Relaxed structures: Pm-3n Mo3Ge(100) on C2/c BiVO4(010)

1 cell of Mo3Ge(100) on 1 of BiVO4(010), with [001] along [001]; the film is strained by +3.8% and +3.6% in the plane and −1.6% along its normal. The learned potential PET-MAD placed the film on the substrate, for up to three pairs of terminations. DFT then relaxed up to 6 Å on each side of the interface, with the rest of the substrate held and the rest of the film rigid, and the same atoms of each slab alone.

The interface (8 Bi, 5 Ge, 15 Mo, 32 O and 8 V atoms), relaxed in r2SCAN+rVV10:
68
Lattice="5.1104 0 0 0.0016 5.1177 0 0 0 48" pbc="T T F"
O 2.017 1.145 7.14
O 0.517 3.979 7.144
V 1.276 0.001 8.082
Bi 3.841 2.563 8.115
O 5.075 0.831 8.988
O 2.606 4.291 8.968
O 2.585 1.801 9.927
O 5.09 3.321 9.92
V 1.279 2.558 10.823
Bi 3.837 5.117 10.825
O 0.594 1.327 11.768
O 1.96 3.794 11.763
O 3.12 1.288 12.87
O 4.547 3.829 12.87
Bi 1.278 0 13.787
V 3.834 2.559 13.792
O 0 1.835 14.708
O 2.557 3.282 14.708
O 2.556 0.724 15.747
O 0.001 4.394 15.747
V 3.833 0 16.663
Bi 1.278 2.559 16.668
O 4.546 1.271 17.585
O 3.121 3.847 17.585
O 1.991 1.271 18.653
O 0.566 3.847 18.653
V 1.278 0 19.574
Bi 3.834 2.559 19.569
O 0.001 0.724 20.491
O 2.556 4.394 20.491
O 2.555 1.835 21.529
O 0.001 3.282 21.529
V 1.278 2.559 22.445
Bi 3.833 0 22.45
O 0.565 1.288 23.367
O 1.992 3.83 23.367
O 3.154 1.206 24.441
O 4.611 3.726 24.463
Bi 1.184 5.016 25.335
V 3.718 2.528 25.37
O 2.302 3.216 26.048
O 4.627 1.759 26.633
O 4.902 4.34 27.129
O 2.362 0.496 27.684
V 4.091 0.458 27.984
Bi 1.505 3.143 28.569
O 0.062 1.348 29.256
O 3.613 4.468 29.462
Mo 1.9 0.518 29.951
Mo 4.505 1.691 31.285
Mo 4.481 4.045 31.297
Ge 1.957 2.843 31.394
Mo 1.953 0.289 32.407
Ge 4.519 0.28 33.636
Mo 0.68 2.824 33.736
Mo 3.243 2.833 33.736
Mo 1.962 0.271 34.872
Mo 4.517 1.541 36.09
Ge 1.963 2.824 36.088
Mo 4.521 4.11 36.09
Mo 1.966 0.266 37.366
Ge 4.521 0.266 38.408
Mo 0.691 2.823 38.462
Mo 3.235 2.824 38.459
Mo 1.969 0.266 39.877
Mo 4.523 1.593 40.617
Mo 4.528 4.053 40.616
Ge 1.969 2.824 40.84

The strained slab of Pm-3n Mo3Ge(100) alone (5 Ge and 15 Mo atoms), relaxed in r2SCAN+rVV10:
20
Lattice="5.1104 0 0 0.0016 5.1177 0 0 0 24" pbc="T T F"
Mo 1.401 0.23 6.659
Ge 2.08 2.789 7.598
Mo 4.579 1.501 7.888
Mo 4.581 4.078 7.888
Mo 1.99 0.231 8.927
Ge 4.547 0.231 10.206
Mo 0.678 2.789 10.16
Mo 3.208 2.789 10.167
Mo 1.988 0.23 11.398
Mo 4.514 1.506 12.584
Ge 1.96 2.789 12.583
Mo 4.518 4.074 12.585
Mo 1.963 0.231 13.861
Ge 4.518 0.231 14.902
Mo 0.688 2.788 14.956
Mo 3.232 2.788 14.953
Mo 1.967 0.231 16.371
Mo 4.52 1.558 17.111
Mo 4.526 4.017 17.111
Ge 1.966 2.788 17.334

The interface (8 Bi, 5 Ge, 15 Mo, 32 O and 8 V atoms), relaxed in r2SCAN+rVV10:
68
Lattice="5.1104 0 0 0.0016 5.1177 0 0 0 48" pbc="T T F"
O 2.406 1.825 6.886
O 0.123 3.327 6.915
V 1.275 2.559 7.841
Bi 3.843 5.098 7.872
O 0.452 1.229 8.727
O 2.111 3.873 8.738
O 3.075 1.259 9.684
O 4.592 3.86 9.684
Bi 1.28 0.001 10.587
V 3.83 2.558 10.583
O 5.068 1.871 11.523
O 2.597 3.245 11.528
O 2.556 0.724 12.615
O 0.001 4.394 12.615
V 3.833 0 13.531
Bi 1.278 2.559 13.536
O 4.546 1.271 14.453
O 3.121 3.847 14.453
O 1.991 1.271 15.521
O 0.566 3.847 15.521
V 1.278 0 16.442
Bi 3.834 2.559 16.438
O 0.001 0.724 17.359
O 2.556 4.394 17.359
O 2.555 1.835 18.397
O 0.001 3.282 18.397
Bi 3.833 0 19.318
V 1.278 2.559 19.313
O 0.565 1.288 20.235
O 1.992 3.83 20.235
O 3.12 1.288 21.303
O 4.547 3.829 21.303
Bi 1.278 0 22.22
V 3.834 2.559 22.225
O 0 1.835 23.141
O 2.557 3.282 23.141
O 2.518 0.72 24.167
O 0.013 4.388 24.201
V 3.823 0.035 25.07
Bi 1.233 2.57 25.064
O 4.519 1.358 25.931
O 3.165 3.916 26.047
O 2.022 1.199 27.226
O 0.7 3.726 27.215
Bi 3.676 2.553 27.944
V 1.195 5.08 28.129
O 4.719 0.655 28.501
O 2.347 4.305 29.296
Mo 3.897 0.274 30.316
Ge 4.254 2.792 31.317
Mo 1.659 4.194 31.337
Mo 1.667 1.595 31.578
Mo 4.206 0.265 32.667
Ge 1.646 0.232 33.839
Mo 0.352 2.843 33.821
Mo 2.912 2.838 33.812
Mo 4.187 0.285 35.081
Mo 1.635 1.569 36.241
Ge 4.191 2.853 36.239
Mo 1.638 4.138 36.242
Mo 4.194 0.294 37.517
Ge 1.638 0.294 38.559
Mo 0.352 2.852 38.61
Mo 2.919 2.852 38.613
Mo 4.197 0.294 40.028
Mo 1.64 1.621 40.768
Mo 1.646 4.081 40.768
Ge 4.197 2.852 40.991

The interface (8 Bi, 5 Ge, 15 Mo, 32 O and 8 V atoms), relaxed in r2SCAN+rVV10:
68
Lattice="5.1104 0 0 0.0016 5.1177 0 0 0 48" pbc="T T F"
O 2.406 1.825 6.709
O 0.123 3.327 6.738
V 1.275 2.559 7.664
Bi 3.843 5.098 7.695
O 0.452 1.229 8.55
O 2.111 3.873 8.561
O 3.075 1.259 9.507
O 4.592 3.86 9.507
Bi 1.28 0.001 10.41
V 3.83 2.558 10.406
O 5.068 1.871 11.346
O 2.597 3.245 11.351
O 2.556 0.724 12.438
O 0.001 4.394 12.438
V 3.833 0 13.354
Bi 1.278 2.559 13.359
O 4.546 1.271 14.276
O 3.121 3.847 14.276
O 1.991 1.271 15.344
O 0.566 3.847 15.344
V 1.278 0 16.266
Bi 3.834 2.559 16.261
O 0.001 0.724 17.182
O 2.556 4.394 17.182
O 2.555 1.835 18.22
O 0.001 3.282 18.22
Bi 3.833 0 19.141
V 1.278 2.559 19.136
O 0.565 1.288 20.058
O 1.992 3.83 20.058
O 3.12 1.288 21.126
O 4.547 3.829 21.126
Bi 1.278 0 22.043
V 3.834 2.559 22.048
O 0 1.835 22.964
O 2.557 3.282 22.964
O 2.594 0.705 24.074
O 5.071 4.413 24.078
Bi 1.28 2.557 24.934
V 3.832 0.001 25.017
O 4.615 1.257 25.968
O 3.057 3.86 25.967
O 2.064 1.392 26.843
O 0.503 3.712 26.866
V 1.285 0 27.597
Bi 3.84 2.556 27.779
O 0.035 0.547 28.649
O 2.551 4.602 28.649
Ge 1.306 2.552 30.634
Mo 5.066 0.046 30.664
Mo 2.652 5.061 30.664
Mo 3.861 2.568 31.517
Mo 1.303 1.264 32.972
Mo 1.311 3.856 32.97
Ge 3.863 5.115 33.002
Mo 3.863 2.552 34.028
Mo 0.022 0.001 35.334
Mo 2.588 0.003 35.334
Ge 1.306 2.561 35.336
Mo 3.862 2.572 36.571
Ge 3.863 0.008 37.688
Mo 1.308 1.282 37.746
Mo 1.308 3.807 37.723
Mo 3.862 2.6 39.08
Mo 0.053 0.023 39.995
Mo 2.567 0.023 39.999
Ge 1.308 2.571 40.261
Mo 3.868 1.73 41.28

The strained slab of Pm-3n Mo3Ge(100) alone (5 Ge and 15 Mo atoms), relaxed in r2SCAN+rVV10:
20
Lattice="5.1104 0 0 0.0016 5.1177 0 0 0 24" pbc="T T F"
Ge 1.302 2.553 6.602
Mo 0.076 5.11 6.841
Mo 2.53 5.111 6.841
Mo 3.857 2.55 7.614
Mo 1.302 1.288 9.036
Mo 1.302 3.828 9.039
Ge 3.858 5.104 9.06
Mo 3.857 2.543 10.11
Mo 0.018 0 11.405
Mo 2.584 0.002 11.406
Ge 1.302 2.56 11.407
Mo 3.858 2.571 12.642
Ge 3.859 0.008 13.76
Mo 1.304 1.281 13.817
Mo 1.304 3.806 13.795
Mo 3.858 2.599 15.151
Mo 0.049 0.022 16.066
Mo 2.563 0.022 16.07
Ge 1.304 2.57 16.333
Mo 3.864 1.729 17.351
